Relaxed structures from a DFT study of cyclo[CH2CH2CH2CH2CH] adsorbed on Al-terminated γ-TiAl(110)

They can include metastable forms and reference structures, such as a clean host or a free molecule. Learned potentials proposed many of the starting structures, and made any amorphous part.

A slab (Al48C5H9Ti36), relaxed in rev-vdW-DF2 with the first 48 atoms held:
98
Lattice="12.1905 0 0 -4.0635 11.2331 0 0 0 27.5" pbc="T T F"
Al 0 1.404 6
Al 4.064 1.404 6
Al 8.127 1.404 6
Al 0 4.212 6
Al 4.064 4.212 6
Al 8.127 4.212 6
Al 0 7.021 6
Al 4.064 7.021 6
Al 8.127 7.021 6
Al 0 9.829 6
Al 4.064 9.829 6
Al 8.127 9.829 6
Ti 2.032 0 7.404
Ti 6.095 0 7.404
Ti 10.159 0 7.404
Ti 2.032 2.808 7.404
Ti 6.095 2.808 7.404
Ti 10.159 2.808 7.404
Ti -2.032 5.617 7.404
Ti 2.032 5.617 7.404
Ti 6.095 5.617 7.404
Ti -2.032 8.425 7.404
Ti 2.032 8.425 7.404
Ti 6.095 8.425 7.404
Al 0 1.404 8.808
Al 4.064 1.404 8.808
Al 8.127 1.404 8.808
Al 0 4.212 8.808
Al 4.064 4.212 8.808
Al 8.127 4.212 8.808
Al 0 7.021 8.808
Al 4.064 7.021 8.808
Al 8.127 7.021 8.808
Al 0 9.829 8.808
Al 4.064 9.829 8.808
Al 8.127 9.829 8.808
Ti 2.032 0 10.212
Ti 6.095 0 10.212
Ti 10.159 0 10.212
Ti 2.032 2.808 10.212
Ti 6.095 2.808 10.212
Ti 10.159 2.808 10.212
Ti -2.032 5.617 10.212
Ti 2.032 5.617 10.212
Ti 6.095 5.617 10.212
Ti -2.032 8.425 10.212
Ti 2.032 8.425 10.212
Ti 6.095 8.425 10.212
Al 0.006 1.405 11.644
Al 4.062 1.404 11.643
Al 8.12 1.403 11.643
Al 0.001 4.205 11.639
Al 4.065 4.225 11.621
Al 8.125 4.205 11.637
Al -0.003 7.014 11.633
Al 4.067 7.028 11.633
Al 8.127 7.021 11.632
Al -0.001 9.816 11.621
Al 4.063 9.837 11.639
Al 8.128 9.837 11.637
Ti 2.063 2.815 13.044
Ti 6.061 2.811 13.045
Ti 2.029 5.619 13.04
Ti 6.107 5.623 13.037
Ti 10.152 5.604 13.049
Ti -2.044 8.419 13.038
Ti 2.037 8.421 13.04
Ti 6.102 8.438 13.048
Ti -2.004 11.227 13.041
Ti 10.159 0.011 13.07
Ti 10.155 2.799 13.07
Ti 1.995 11.228 13.051
Al 4.071 4.25 14.339
Al -0.006 9.787 14.339
Al 0.056 1.406 14.383
Al 8.077 1.404 14.38
Al 0.013 4.205 14.369
Al 8.109 4.203 14.368
Al -0.004 7.011 14.359
Al 4.07 7.03 14.36
Al 8.127 7.021 14.369
Al 4.052 9.834 14.367
Al 8.143 9.84 14.371
Al 4.094 1.401 14.714
C 3.879 1.448 16.738
H 2.086 10.854 16.746
H 2.825 1.76 16.857
H 5.057 3.34 16.905
H -0.284 10.457 16.918
H 6.879 1.808 16.951
C 4.158 0.118 17.455
C 4.838 2.41 17.463
C 5.687 0.094 17.629
C 6.117 1.581 17.719
H 3.66 0.106 18.444
H 4.395 2.724 18.427
H 1.934 10.741 18.507
H 6.57 1.828 18.69

A slab (Al48C5H9Ti36), relaxed in rev-vdW-DF2 with the first 48 atoms held:
98
Lattice="12.1905 0 0 -4.0635 11.2331 0 0 0 27.5" pbc="T T F"
Al 0 1.404 6
Al 4.064 1.404 6
Al 8.127 1.404 6
Al 0 4.212 6
Al 4.064 4.212 6
Al 8.127 4.212 6
Al 0 7.021 6
Al 4.064 7.021 6
Al 8.127 7.021 6
Al 0 9.829 6
Al 4.064 9.829 6
Al 8.127 9.829 6
Ti 2.032 0 7.404
Ti 6.095 0 7.404
Ti 10.159 0 7.404
Ti 2.032 2.808 7.404
Ti 6.095 2.808 7.404
Ti 10.159 2.808 7.404
Ti -2.032 5.617 7.404
Ti 2.032 5.617 7.404
Ti 6.095 5.617 7.404
Ti -2.032 8.425 7.404
Ti 2.032 8.425 7.404
Ti 6.095 8.425 7.404
Al 0 1.404 8.808
Al 4.064 1.404 8.808
Al 8.127 1.404 8.808
Al 0 4.212 8.808
Al 4.064 4.212 8.808
Al 8.127 4.212 8.808
Al 0 7.021 8.808
Al 4.064 7.021 8.808
Al 8.127 7.021 8.808
Al 0 9.829 8.808
Al 4.064 9.829 8.808
Al 8.127 9.829 8.808
Ti 2.032 0 10.212
Ti 6.095 0 10.212
Ti 10.159 0 10.212
Ti 2.032 2.808 10.212
Ti 6.095 2.808 10.212
Ti 10.159 2.808 10.212
Ti -2.032 5.617 10.212
Ti 2.032 5.617 10.212
Ti 6.095 5.617 10.212
Ti -2.032 8.425 10.212
Ti 2.032 8.425 10.212
Ti 6.095 8.425 10.212
Al 0 1.397 11.637
Al 4.066 1.417 11.62
Al 8.126 1.396 11.638
Al -0.003 4.207 11.632
Al 4.067 4.219 11.632
Al 8.127 4.212 11.633
Al -0.001 7.009 11.619
Al 4.063 7.029 11.637
Al 8.128 7.028 11.638
Al -0.001 9.829 11.642
Al 4.057 9.829 11.644
Al 8.133 9.829 11.643
Ti 2.058 0.005 13.037
Ti 6.061 0.003 13.05
Ti 2.027 2.812 13.038
Ti 6.107 2.813 13.039
Ti 10.154 2.797 13.048
Ti 2.039 5.615 13.036
Ti 6.1 5.629 13.048
Ti 10.149 5.611 13.04
Ti -2.002 8.418 13.042
Ti 1.999 8.422 13.05
Ti 6.096 8.435 13.072
Ti 6.099 11.224 13.071
Al 4.069 1.445 14.333
Al -0.001 6.983 14.338
Al 0.016 1.398 14.369
Al 8.114 1.394 14.369
Al -0.003 4.205 14.358
Al 4.067 4.223 14.359
Al 8.128 4.213 14.369
Al 4.052 7.027 14.368
Al 8.143 7.03 14.37
Al 4.015 9.831 14.383
Al 8.185 9.829 14.386
Al -0.011 9.823 14.71
H 2.325 8.36 16.736
C -0.133 9.975 16.738
H 0.454 7.024 16.838
H -1.593 8.296 16.892
H 1.958 10.727 16.895
H -0.756 10.877 16.886
C -0.754 8.756 17.444
C 1.229 10.105 17.442
C 0.425 7.783 17.649
C 1.71 8.649 17.606
H -1.154 9.063 18.429
H 1.093 10.57 18.437
H 2.337 8.517 18.499
H 0.328 7.209 18.582

A slab (Al48C5H9Ti36), relaxed in rev-vdW-DF2 with the first 48 atoms held:
98
Lattice="12.1905 0 0 -4.0635 11.2331 0 0 0 27.5" pbc="T T F"
Al 0 1.404 6
Al 4.064 1.404 6
Al 8.127 1.404 6
Al 0 4.212 6
Al 4.064 4.212 6
Al 8.127 4.212 6
Al 0 7.021 6
Al 4.064 7.021 6
Al 8.127 7.021 6
Al 0 9.829 6
Al 4.064 9.829 6
Al 8.127 9.829 6
Ti 2.032 0 7.404
Ti 6.095 0 7.404
Ti 10.159 0 7.404
Ti 2.032 2.808 7.404
Ti 6.095 2.808 7.404
Ti 10.159 2.808 7.404
Ti -2.032 5.617 7.404
Ti 2.032 5.617 7.404
Ti 6.095 5.617 7.404
Ti -2.032 8.425 7.404
Ti 2.032 8.425 7.404
Ti 6.095 8.425 7.404
Al 0 1.404 8.808
Al 4.064 1.404 8.808
Al 8.127 1.404 8.808
Al 0 4.212 8.808
Al 4.064 4.212 8.808
Al 8.127 4.212 8.808
Al 0 7.021 8.808
Al 4.064 7.021 8.808
Al 8.127 7.021 8.808
Al 0 9.829 8.808
Al 4.064 9.829 8.808
Al 8.127 9.829 8.808
Ti 2.032 0 10.212
Ti 6.095 0 10.212
Ti 10.159 0 10.212
Ti 2.032 2.808 10.212
Ti 6.095 2.808 10.212
Ti 10.159 2.808 10.212
Ti -2.032 5.617 10.212
Ti 2.032 5.617 10.212
Ti 6.095 5.617 10.212
Ti -2.032 8.425 10.212
Ti 2.032 8.425 10.212
Ti 6.095 8.425 10.212
Al -0.004 1.397 11.632
Al 4.067 1.41 11.632
Al 8.127 1.404 11.633
Al -0.002 4.199 11.619
Al 4.063 4.22 11.638
Al 8.128 4.219 11.638
Al 0 7.021 11.64
Al 4.057 7.02 11.644
Al 8.133 7.02 11.643
Al 0.002 9.842 11.622
Al 4.063 9.821 11.638
Al 8.127 9.821 11.637
Ti 2.026 0.003 13.036
Ti 6.106 0.005 13.04
Ti 2.035 2.804 13.038
Ti 10.149 2.801 13.039
Ti -1.998 5.609 13.042
Ti 2 5.611 13.04
Ti -2.001 8.43 13.041
Ti 2.001 8.43 13.044
Ti 6.09 11.22 13.049
Ti 6.1 2.82 13.051
Ti 6.096 5.625 13.073
Ti 6.097 8.413 13.072
Al -0.004 4.17 14.343
Al 0 9.864 14.34
Al -0.004 1.394 14.359
Al 4.066 1.412 14.359
Al 8.127 1.403 14.369
Al 4.045 4.218 14.37
Al 8.145 4.221 14.37
Al 4.007 7.018 14.386
Al 8.185 7.02 14.384
Al 4.049 9.818 14.369
Al 8.141 9.821 14.368
Al 0.002 7.022 14.693
C -0.026 6.937 16.71
H -0.056 4.747 16.76
H -2.165 6.586 16.917
H 0.696 7.712 17.041
H 1.467 5.432 17.34
C 0.378 5.593 17.343
H -1.713 8.27 17.255
C -1.382 7.225 17.372
C -0.246 5.574 18.768
C -1.165 6.817 18.838
H -0.821 4.648 18.927
H -2.106 6.619 19.375
H -0.653 7.637 19.367
H 0.53 5.602 19.546

A slab (Al48C5H9Ti36), relaxed in rev-vdW-DF2 with the first 48 atoms held:
98
Lattice="12.1905 0 0 -4.0635 11.2331 0 0 0 27.5" pbc="T T F"
Al 0 1.404 6
Al 4.064 1.404 6
Al 8.127 1.404 6
Al 0 4.212 6
Al 4.064 4.212 6
Al 8.127 4.212 6
Al 0 7.021 6
Al 4.064 7.021 6
Al 8.127 7.021 6
Al 0 9.829 6
Al 4.064 9.829 6
Al 8.127 9.829 6
Ti 2.032 0 7.404
Ti 6.095 0 7.404
Ti 10.159 0 7.404
Ti 2.032 2.808 7.404
Ti 6.095 2.808 7.404
Ti 10.159 2.808 7.404
Ti -2.032 5.617 7.404
Ti 2.032 5.617 7.404
Ti 6.095 5.617 7.404
Ti -2.032 8.425 7.404
Ti 2.032 8.425 7.404
Ti 6.095 8.425 7.404
Al 0 1.404 8.808
Al 4.064 1.404 8.808
Al 8.127 1.404 8.808
Al 0 4.212 8.808
Al 4.064 4.212 8.808
Al 8.127 4.212 8.808
Al 0 7.021 8.808
Al 4.064 7.021 8.808
Al 8.127 7.021 8.808
Al 0 9.829 8.808
Al 4.064 9.829 8.808
Al 8.127 9.829 8.808
Ti 2.032 0 10.212
Ti 6.095 0 10.212
Ti 10.159 0 10.212
Ti 2.032 2.808 10.212
Ti 6.095 2.808 10.212
Ti 10.159 2.808 10.212
Ti -2.032 5.617 10.212
Ti 2.032 5.617 10.212
Ti 6.095 5.617 10.212
Ti -2.032 8.425 10.212
Ti 2.032 8.425 10.212
Ti 6.095 8.425 10.212
Al -0.001 1.404 11.641
Al 4.057 1.404 11.645
Al 8.133 1.404 11.643
Al 0.002 4.225 11.62
Al 4.062 4.204 11.639
Al 8.127 4.205 11.637
Al 0.004 7.027 11.632
Al 4.064 7.02 11.633
Al 8.124 7.015 11.632
Al 0 9.838 11.638
Al 4.064 9.836 11.637
Al 8.126 9.817 11.619
Ti 10.185 2.813 13.037
Ti 2.044 5.621 13.039
Ti 6.09 5.604 13.048
Ti 10.154 5.62 13.038
Ti -2.026 8.423 13.037
Ti 2.037 8.437 13.049
Ti 6.085 8.418 13.039
Ti 6.124 11.226 13.041
Ti 6.096 0.01 13.072
Ti 1.997 2.811 13.05
Ti 6.098 2.798 13.071
Ti -2.065 11.229 13.051
Al 0.005 4.253 14.332
Al 8.123 9.791 14.337
Al 4.014 1.404 14.385
Al 8.185 1.404 14.386
Al 4.05 4.202 14.369
Al 8.143 4.206 14.369
Al 0.003 7.031 14.359
Al 4.065 7.02 14.369
Al 8.123 7.013 14.357
Al -0.012 9.834 14.368
Al 4.08 9.837 14.37
Al -0.011 1.398 14.709
C -0.127 1.549 16.739
H -1.873 10.972 16.734
H 8.34 9.789 16.825
H 2.017 2.127 16.91
H -0.675 2.497 16.893
H 6.41 11.224 16.869
C 11.34 0.379 17.431
C 1.237 1.561 17.45
C 1.597 0.07 17.605
C 8.372 10.546 17.638
H 10.958 0.71 18.416
H 1.135 2.029 18.447
H -1.856 11.114 18.499
H 8.223 9.977 18.568

A slab (Al48C5H9Ti36), relaxed in rev-vdW-DF2 with the first 48 atoms held:
98
Lattice="12.1905 0 0 -4.0635 11.2331 0 0 0 27.5" pbc="T T F"
Al 0 1.404 6
Al 4.064 1.404 6
Al 8.127 1.404 6
Al 0 4.212 6
Al 4.064 4.212 6
Al 8.127 4.212 6
Al 0 7.021 6
Al 4.064 7.021 6
Al 8.127 7.021 6
Al 0 9.829 6
Al 4.064 9.829 6
Al 8.127 9.829 6
Ti 2.032 0 7.404
Ti 6.095 0 7.404
Ti 10.159 0 7.404
Ti 2.032 2.808 7.404
Ti 6.095 2.808 7.404
Ti 10.159 2.808 7.404
Ti -2.032 5.617 7.404
Ti 2.032 5.617 7.404
Ti 6.095 5.617 7.404
Ti -2.032 8.425 7.404
Ti 2.032 8.425 7.404
Ti 6.095 8.425 7.404
Al 0 1.404 8.808
Al 4.064 1.404 8.808
Al 8.127 1.404 8.808
Al 0 4.212 8.808
Al 4.064 4.212 8.808
Al 8.127 4.212 8.808
Al 0 7.021 8.808
Al 4.064 7.021 8.808
Al 8.127 7.021 8.808
Al 0 9.829 8.808
Al 4.064 9.829 8.808
Al 8.127 9.829 8.808
Ti 2.032 0 10.212
Ti 6.095 0 10.212
Ti 10.159 0 10.212
Ti 2.032 2.808 10.212
Ti 6.095 2.808 10.212
Ti 10.159 2.808 10.212
Ti -2.032 5.617 10.212
Ti 2.032 5.617 10.212
Ti 6.095 5.617 10.212
Ti -2.032 8.425 10.212
Ti 2.032 8.425 10.212
Ti 6.095 8.425 10.212
Al 0.001 1.417 11.62
Al 4.063 1.397 11.637
Al 8.127 1.395 11.638
Al 0.003 4.218 11.632
Al 4.064 4.213 11.633
Al 8.123 4.206 11.631
Al 0 7.027 11.637
Al 4.065 7.029 11.638
Al 8.126 7.009 11.618
Al -0.006 9.829 11.643
Al 4.07 9.829 11.645
Al 8.128 9.829 11.641
Ti 2.006 0.005 13.039
Ti 10.193 0.002 13.048
Ti 2.043 2.814 13.041
Ti 6.091 2.795 13.048
Ti 10.151 2.81 13.037
Ti -2.028 5.612 13.036
Ti 2.038 5.628 13.049
Ti 6.086 5.613 13.038
Ti -2.06 8.418 13.039
Ti 2.029 8.434 13.072
Ti 6.129 8.421 13.052
Ti 2.03 11.222 13.072
Al -0.001 1.444 14.332
Al 8.128 6.983 14.336
Al 4.049 1.394 14.37
Al 8.139 1.396 14.368
Al 0.002 4.221 14.358
Al 4.066 4.213 14.369
Al 8.121 4.204 14.357
Al -0.016 7.025 14.369
Al 4.078 7.029 14.369
Al -0.058 9.827 14.386
Al 4.114 9.83 14.386
Al 8.138 9.823 14.709
H 5.991 8.084 16.74
C 8.251 9.971 16.74
H 8.011 6.966 16.82
H -2.3 8.465 16.859
H 6.089 10.476 16.915
H -3.424 10.937 16.897
C -3.177 8.823 17.426
C 6.888 9.936 17.453
C 7.954 7.721 17.634
C 6.578 8.434 17.607
H -2.802 9.163 18.41
H 5.978 8.223 18.505
H 6.976 10.407 18.451
H 8.125 7.155 18.562
